Relaxed structures from a DFT study of these cases:
- MoO2Cl2 adsorbed on a full inhibitor layer of phenol (bound by phenol → C6H5O* + ½ H2; 2.6 per nm²) on bare Mo(110)
- the reaction MoO2Cl2 → MoOCl2* + O* at a full inhibitor layer of phenol (bound by phenol → C6H5O* + ½ H2; 2.6 per nm²) on bare Mo(110)
- the reaction MoO2Cl2 → MoO2Cl* + Cl* at a full inhibitor layer of phenol (bound by phenol → C6H5O* + ½ H2; 2.6 per nm²) on bare Mo(110)
- the reaction [C6H5O]* + MoO2Cl2 → Cl* + [C6H5O]MoO2Cl* at a full inhibitor layer of phenol (bound by phenol → C6H5O* + ½ H2; 2.6 per nm²) on bare Mo(110)
- MoO2Cl2 adsorbed on a full inhibitor layer of phenol (bound by phenol → C6H5O* + ½ H2; 2.6 per nm²), less one molecule per cell, on bare Mo(110)

They can include metastable forms and reference structures, such as a clean host or a free molecule. Learned potentials proposed many of the starting structures, and made any amorphous part.

A slab (C24H20Mo88O4), relaxed in r2SCAN+rVV10 with the first 44 atoms held:
136
Lattice="12.9631 0 0 -6.1003 11.8623 0 0 0 22.5" pbc="T T F"
Mo 6.482 0 6
Mo 9.15 0.539 6
Mo 11.819 1.078 6
Mo 1.525 1.618 6
Mo 4.194 2.157 6
Mo 6.863 2.696 6
Mo 9.532 3.235 6
Mo -0.762 3.774 6
Mo 1.906 4.314 6
Mo 4.575 4.853 6
Mo 7.244 5.392 6
Mo -3.05 5.931 6
Mo -0.381 6.47 6
Mo 2.288 7.01 6
Mo 4.957 7.549 6
Mo 7.625 8.088 6
Mo -2.669 8.627 6
Mo 0 9.166 6
Mo 2.669 9.706 6
Mo 5.338 10.245 6
Mo -4.957 10.784 6
Mo -2.288 11.323 6
Mo 0 0 8.223
Mo 2.669 0.539 8.223
Mo 5.338 1.078 8.223
Mo 8.007 1.618 8.223
Mo 10.676 2.157 8.223
Mo 0.381 2.696 8.223
Mo 3.05 3.235 8.223
Mo 5.719 3.774 8.223
Mo 8.388 4.314 8.223
Mo -1.906 4.853 8.223
Mo 0.763 5.392 8.223
Mo 3.431 5.931 8.223
Mo 6.1 6.47 8.223
Mo 8.769 7.01 8.223
Mo -1.525 7.549 8.223
Mo 1.144 8.088 8.223
Mo 3.813 8.627 8.223
Mo 6.482 9.166 8.223
Mo -3.813 9.706 8.223
Mo -1.144 10.245 8.223
Mo 1.525 10.784 8.223
Mo 4.194 11.323 8.223
Mo 11.824 1.055 10.435
Mo 1.51 1.62 10.45
Mo 4.192 2.157 10.443
Mo 1.881 4.323 10.433
Mo 4.55 4.826 10.445
Mo 7.207 5.4 10.435
Mo 9.9 5.935 10.422
Mo 7.617 8.095 10.417
Mo 0.028 9.155 10.441
Mo 5.345 10.253 10.439
Mo -2.271 11.358 10.446
Mo 9.145 0.542 10.485
Mo 6.865 2.687 10.465
Mo 9.559 3.22 10.459
Mo -0.757 3.764 10.471
Mo -0.411 6.464 10.469
Mo 2.263 7.024 10.454
Mo 4.953 7.542 10.474
Mo -2.661 8.634 10.474
Mo 2.685 9.708 10.452
Mo -4.928 10.768 10.453
Mo 0.408 11.855 10.453
Mo 6.093 6.47 12.539
Mo 0.024 0.058 12.635
Mo 5.392 1.102 12.643
Mo 10.628 2.181 12.638
Mo 0.323 2.674 12.607
Mo 2.987 3.212 12.603
Mo 8.253 4.344 12.575
Mo 8.765 6.997 12.631
Mo -1.51 7.463 12.615
Mo 1.133 8.08 12.562
Mo -3.777 9.657 12.552
Mo -1.131 10.159 12.639
Mo 4.199 11.3 12.648
Mo 2.727 0.487 12.702
Mo 8.021 1.636 12.686
Mo 5.613 3.812 12.749
Mo -1.952 4.861 12.678
Mo 0.819 5.362 12.722
Mo 3.424 6.009 12.657
Mo 3.839 8.68 12.658
Mo 6.533 9.157 12.672
Mo 1.463 10.8 12.701
O 9.63 2.455 14.488
O -0.317 1.019 14.594
C 1.487 3.741 14.649
C 9.549 3.817 14.589
O 3.038 0.165 14.708
C 6.708 0.699 14.707
C 3.905 4.334 14.687
C 8.221 4.368 14.749
C 6.984 10.571 14.734
C 6.021 11.667 14.726
C -1.743 11.766 14.685
C 5.292 0.979 14.827
C 2.887 3.328 14.783
O 5.212 4.014 14.751
C -2.245 4.624 14.84
C 3.549 5.74 14.822
C 8.09 5.814 14.753
C -2.399 6.071 14.751
C 9.23 6.671 14.838
C 5.139 8.953 14.759
C 4.165 10.029 14.767
C 0.139 10.138 14.831
C -1.294 10.383 14.803
C 4.608 11.414 14.836
C 1.11 5.122 14.899
C 2.149 6.101 14.854
C 6.538 9.224 14.905
C 1.094 11.203 14.881
H 0.772 2.989 14.997
H -4.971 10.837 15.038
H 7.372 1.478 15.088
H 7.132 6.192 15.112
H 4.804 7.993 15.126
H 4.979 1.93 15.231
H 3.095 2.362 15.224
H 7.464 3.773 15.244
H -1.588 6.668 15.175
H 1.915 7.099 15.218
H 0.449 9.166 15.209
H 3.212 9.788 15.217
H 10.091 0.308 15.307
H -1.395 4.157 15.321
H -1.96 9.695 15.315
H 0.2 5.356 15.435
H 4.263 6.333 15.382
H -3.829 7.619 15.355
H 7.177 8.5 15.389
H 1.994 11.071 15.467

A slab (C24Cl2H20Mo89O6), relaxed in r2SCAN+rVV10 with the first 44 atoms held:
141
Lattice="12.9631 0 0 -6.1003 11.8623 0 0 0 27.5" pbc="T T F"
Mo 6.482 0 6
Mo 9.15 0.539 6
Mo 11.819 1.078 6
Mo 1.525 1.618 6
Mo 4.194 2.157 6
Mo 6.863 2.696 6
Mo 9.532 3.235 6
Mo -0.762 3.774 6
Mo 1.906 4.314 6
Mo 4.575 4.853 6
Mo 7.244 5.392 6
Mo -3.05 5.931 6
Mo -0.381 6.47 6
Mo 2.288 7.01 6
Mo 4.957 7.549 6
Mo 7.625 8.088 6
Mo -2.669 8.627 6
Mo 0 9.166 6
Mo 2.669 9.706 6
Mo 5.338 10.245 6
Mo -4.957 10.784 6
Mo -2.288 11.323 6
Mo 0 0 8.223
Mo 2.669 0.539 8.223
Mo 5.338 1.078 8.223
Mo 8.007 1.618 8.223
Mo 10.676 2.157 8.223
Mo 0.381 2.696 8.223
Mo 3.05 3.235 8.223
Mo 5.719 3.774 8.223
Mo 8.388 4.314 8.223
Mo -1.906 4.853 8.223
Mo 0.763 5.392 8.223
Mo 3.431 5.931 8.223
Mo 6.1 6.47 8.223
Mo 8.769 7.01 8.223
Mo -1.525 7.549 8.223
Mo 1.144 8.088 8.223
Mo 3.813 8.627 8.223
Mo 6.482 9.166 8.223
Mo -3.813 9.706 8.223
Mo -1.144 10.245 8.223
Mo 1.525 10.784 8.223
Mo 4.194 11.323 8.223
Mo 1.53 1.629 10.439
Mo 4.201 2.154 10.433
Mo 9.548 3.25 10.445
Mo 1.886 4.323 10.431
Mo 4.568 4.834 10.447
Mo 9.909 5.917 10.436
Mo 2.27 7.022 10.444
Mo 7.628 8.102 10.435
Mo 2.683 9.7 10.441
Mo 5.346 10.239 10.412
Mo 9.142 0.55 10.452
Mo 11.79 1.088 10.454
Mo 6.88 2.699 10.453
Mo -0.754 3.764 10.48
Mo 7.223 5.4 10.471
Mo -0.406 6.454 10.468
Mo 4.966 7.544 10.47
Mo -2.664 8.629 10.486
Mo 0.016 9.152 10.451
Mo -4.948 10.795 10.457
Mo -2.283 11.319 10.451
Mo 0.374 11.838 10.48
Mo 0.037 0.017 12.551
Mo 5.317 1.062 12.554
Mo 8.053 1.658 12.579
Mo 0.357 2.666 12.61
Mo 3.015 3.231 12.598
Mo 3.45 6.015 12.649
Mo 6.127 6.491 12.578
Mo -1.477 7.485 12.589
Mo 1.144 8.104 12.563
Mo 3.841 8.67 12.642
Mo -3.74 9.657 12.598
Mo 1.423 10.765 12.594
Mo 4.144 11.316 12.6
Mo 2.677 0.547 12.689
Mo 10.698 2.124 12.676
Mo 5.644 3.804 12.736
Mo 8.303 4.265 12.67
Mo -1.951 4.828 12.71
Mo 0.829 5.371 12.72
Mo 8.772 7 12.661
Mo 6.502 9.218 12.702
Mo -1.172 10.179 12.712
Cl 6.972 0.59 14.513
C 11.517 0.092 14.591
C 1.589 3.689 14.589
C 7.955 5.862 14.649
C -2.573 6.267 14.608
O 2.574 0.366 14.717
O 11.639 1.464 14.75
O 5.288 4.003 14.729
C 3.986 4.33 14.676
H -3.342 9.568 14.666
C 3.927 9.981 14.712
C 6.574 11.083 14.728
C 2.991 3.31 14.762
C 3.606 5.73 14.816
C 9.04 6.807 14.803
C 5.086 9.102 14.794
C -2.392 10.147 14.824
C 4.107 11.408 14.778
H 0.883 2.923 14.936
C 8.196 4.43 14.882
C -2.315 4.853 14.917
C 1.182 5.06 14.879
C 2.201 6.058 14.868
C 6.393 9.667 14.931
H 6.963 6.192 14.979
H -1.774 6.903 14.983
C 9.528 4.002 15.146
H 2.981 9.614 15.102
H -5.468 11.534 15.088
H 9.447 0.17 15.227
H 3.247 2.348 15.176
H 4.938 8.122 15.226
H -1.137 8.397 15.164
H 7.407 3.846 15.337
H 4.313 6.357 15.347
H 1.943 7.043 15.252
C -2.605 11.495 15.305
H -1.399 4.596 15.439
H 8.904 7.679 15.432
C -1.293 9.437 15.393
H 0.3 5.243 15.478
H 7.142 9.121 15.491
O 9.679 2.812 15.688
C 4.248 0.132 16.364
C -0.485 10.003 16.376
H 4.027 1.123 16.74
Mo 11.246 2.202 16.77
O -0.188 2.935 16.806
H 0.343 9.432 16.779
C -0.8 11.251 16.892
O 11.33 0.607 17.327
H -0.212 11.664 17.703
Cl 10.249 3.285 18.549

A slab (C18Cl2H15Mo89O5), relaxed in r2SCAN+rVV10 with the first 44 atoms held:
129
Lattice="12.9631 0 0 -6.1003 11.8623 0 0 0 22.5" pbc="T T F"
Mo 6.482 0 6
Mo 9.15 0.539 6
Mo 11.819 1.078 6
Mo 1.525 1.618 6
Mo 4.194 2.157 6
Mo 6.863 2.696 6
Mo 9.532 3.235 6
Mo -0.762 3.774 6
Mo 1.906 4.314 6
Mo 4.575 4.853 6
Mo 7.244 5.392 6
Mo -3.05 5.931 6
Mo -0.381 6.47 6
Mo 2.288 7.01 6
Mo 4.957 7.549 6
Mo 7.625 8.088 6
Mo -2.669 8.627 6
Mo 0 9.166 6
Mo 2.669 9.706 6
Mo 5.338 10.245 6
Mo -4.957 10.784 6
Mo -2.288 11.323 6
Mo 0 0 8.223
Mo 2.669 0.539 8.223
Mo 5.338 1.078 8.223
Mo 8.007 1.618 8.223
Mo 10.676 2.157 8.223
Mo 0.381 2.696 8.223
Mo 3.05 3.235 8.223
Mo 5.719 3.774 8.223
Mo 8.388 4.314 8.223
Mo -1.906 4.853 8.223
Mo 0.763 5.392 8.223
Mo 3.431 5.931 8.223
Mo 6.1 6.47 8.223
Mo 8.769 7.01 8.223
Mo -1.525 7.549 8.223
Mo 1.144 8.088 8.223
Mo 3.813 8.627 8.223
Mo 6.482 9.166 8.223
Mo -3.813 9.706 8.223
Mo -1.144 10.245 8.223
Mo 1.525 10.784 8.223
Mo 4.194 11.323 8.223
Mo 11.825 1.078 10.424
Mo 1.89 4.317 10.434
Mo 4.573 4.826 10.432
Mo 7.226 5.404 10.438
Mo 9.89 5.941 10.448
Mo 2.241 7.009 10.443
Mo 4.939 7.538 10.444
Mo 2.676 9.695 10.433
Mo 5.31 10.238 10.417
Mo -2.268 11.339 10.448
Mo 9.144 0.543 10.489
Mo 1.518 1.622 10.487
Mo 4.206 2.153 10.466
Mo 6.878 2.688 10.475
Mo 9.567 3.238 10.454
Mo -0.751 3.781 10.466
Mo -0.409 6.456 10.473
Mo 7.617 8.109 10.46
Mo -2.65 8.61 10.45
Mo 0.022 9.157 10.462
Mo -4.943 10.796 10.474
Mo 0.404 11.857 10.451
Mo 6.044 6.458 12.521
Mo 3.828 8.642 12.543
Mo 10.664 2.172 12.607
Mo 3.081 3.309 12.6
Mo 8.269 4.364 12.602
Mo 3.424 5.996 12.645
Mo -1.505 7.478 12.604
Mo 1.14 8.08 12.571
Mo -3.76 9.723 12.595
Mo 4.207 11.232 12.585
Mo 6.754 11.833 12.589
Mo 5.423 1.061 12.664
Mo 8.078 1.624 12.668
Mo 0.397 2.646 12.681
Mo -1.926 4.842 12.679
Mo 0.828 5.332 12.732
Mo 8.782 6.996 12.748
Mo 6.477 9.123 12.655
Mo -1.143 10.178 12.67
Mo 1.521 10.781 12.709
Mo 2.746 0.535 12.766
Mo 5.653 3.796 12.77
O 1.049 0.988 13.956
O 7.919 8.938 14.03
O 9.727 2.363 14.481
C 9.635 3.718 14.598
Mo -4.611 10.953 14.635
C 6.938 0.559 14.703
C 1.549 3.804 14.699
C 3.968 4.408 14.721
C 2.952 3.398 14.801
O 5.269 4.069 14.766
C 8.302 4.262 14.773
C 8.173 5.706 14.831
C 3.606 5.814 14.831
C -2.321 5.958 14.842
C -1.525 11.712 14.81
O 3.268 0.189 14.887
C 5.531 0.909 14.862
C -2.164 4.525 14.867
C 1.168 5.185 14.916
C 2.207 6.168 14.854
C 9.32 6.55 14.916
C 0.295 10.028 14.866
C -1.122 10.327 14.877
Cl 5.717 11.029 14.869
C 1.278 11.055 14.912
H 7.648 1.319 15.04
H 0.839 3.064 15.073
H 3.191 2.434 15.231
H 7.226 6.091 15.198
H -1.505 6.56 15.239
H 1.972 7.171 15.198
H 0.576 9.033 15.202
H 5.259 1.86 15.302
H 7.559 3.65 15.27
H -1.295 4.045 15.295
H 4.332 6.482 15.282
H -1.809 9.633 15.347
H -3.756 7.522 15.385
H 2.242 10.864 15.369
H 0.264 5.418 15.464
Cl -4.112 9.941 16.711

A slab (C18Cl2H15Mo89O5), relaxed in r2SCAN+rVV10 with the first 44 atoms held:
129
Lattice="12.9631 0 0 -6.1003 11.8623 0 0 0 22.5" pbc="T T F"
Mo 6.482 0 6
Mo 9.15 0.539 6
Mo 11.819 1.078 6
Mo 1.525 1.618 6
Mo 4.194 2.157 6
Mo 6.863 2.696 6
Mo 9.532 3.235 6
Mo -0.762 3.774 6
Mo 1.906 4.314 6
Mo 4.575 4.853 6
Mo 7.244 5.392 6
Mo -3.05 5.931 6
Mo -0.381 6.47 6
Mo 2.288 7.01 6
Mo 4.957 7.549 6
Mo 7.625 8.088 6
Mo -2.669 8.627 6
Mo 0 9.166 6
Mo 2.669 9.706 6
Mo 5.338 10.245 6
Mo -4.957 10.784 6
Mo -2.288 11.323 6
Mo 0 0 8.223
Mo 2.669 0.539 8.223
Mo 5.338 1.078 8.223
Mo 8.007 1.618 8.223
Mo 10.676 2.157 8.223
Mo 0.381 2.696 8.223
Mo 3.05 3.235 8.223
Mo 5.719 3.774 8.223
Mo 8.388 4.314 8.223
Mo -1.906 4.853 8.223
Mo 0.763 5.392 8.223
Mo 3.431 5.931 8.223
Mo 6.1 6.47 8.223
Mo 8.769 7.01 8.223
Mo -1.525 7.549 8.223
Mo 1.144 8.088 8.223
Mo 3.813 8.627 8.223
Mo 6.482 9.166 8.223
Mo -3.813 9.706 8.223
Mo -1.144 10.245 8.223
Mo 1.525 10.784 8.223
Mo 4.194 11.323 8.223
Mo 11.811 1.044 10.441
Mo 4.189 2.15 10.449
Mo 9.56 3.233 10.447
Mo 1.897 4.322 10.422
Mo 4.559 4.825 10.448
Mo 7.211 5.393 10.426
Mo -3.05 5.937 10.428
Mo 7.644 8.077 10.402
Mo 0.029 9.152 10.445
Mo 5.333 10.24 10.437
Mo 0.391 11.861 10.438
Mo 9.121 0.566 10.463
Mo 1.511 1.614 10.457
Mo 6.859 2.696 10.462
Mo -0.747 3.764 10.452
Mo -0.399 6.467 10.464
Mo 2.279 7.034 10.458
Mo 4.968 7.548 10.463
Mo -2.658 8.637 10.464
Mo 2.7 9.731 10.467
Mo -4.943 10.776 10.491
Mo -2.292 11.344 10.464
Mo 6.098 6.475 12.536
Mo 5.404 1.087 12.631
Mo 10.669 2.197 12.621
Mo 0.344 2.665 12.573
Mo 3.007 3.21 12.615
Mo 8.265 4.346 12.571
Mo 3.449 6.003 12.632
Mo 8.78 6.974 12.592
Mo -1.492 7.44 12.62
Mo 1.14 8.066 12.562
Mo -3.801 9.662 12.598
Mo -1.157 10.143 12.629
Mo 12.945 0.011 12.689
Mo 2.713 0.486 12.748
Mo 8.028 1.653 12.654
Mo 5.627 3.799 12.749
Mo -1.909 4.847 12.66
Mo 0.848 5.36 12.707
Mo 6.543 9.155 12.652
Mo 1.426 10.787 12.682
Mo 4.136 11.411 12.696
Mo 3.851 8.655 12.787
O 9.646 2.417 14.445
C 1.551 3.74 14.626
C 9.601 3.772 14.573
O 3.975 11.609 14.645
O 3.128 0.214 14.719
C 6.832 0.524 14.703
O 5.263 4.039 14.747
C 3.959 4.366 14.699
C 8.295 4.357 14.748
Mo 5.188 10.21 14.707
C -1.67 11.753 14.69
C 5.431 0.909 14.818
C 2.953 3.345 14.788
C -2.164 4.535 14.823
C 3.588 5.765 14.814
C 8.211 5.804 14.758
C -2.267 5.982 14.758
C 9.384 6.614 14.821
O 3.956 8.816 14.78
C -1.301 10.346 14.807
C 1.16 5.122 14.879
C 2.192 6.109 14.856
C 0.105 10.013 14.853
C 1.119 11.006 14.893
H 7.566 1.257 15.048
H 0.832 2.978 14.955
H 7.282 6.229 15.128
Cl 7.248 8.931 15.106
Cl -0.003 0.253 15.163
H 5.178 1.872 15.244
H 3.181 2.385 15.234
H 7.523 3.776 15.238
H 4.306 6.453 15.25
H -1.446 6.552 15.194
H 1.962 7.112 15.206
H 0.364 9.012 15.191
H -1.327 4.029 15.286
H -3.649 7.572 15.317
H -2.023 9.696 15.293
H 2.091 10.774 15.308
H 0.25 5.337 15.425
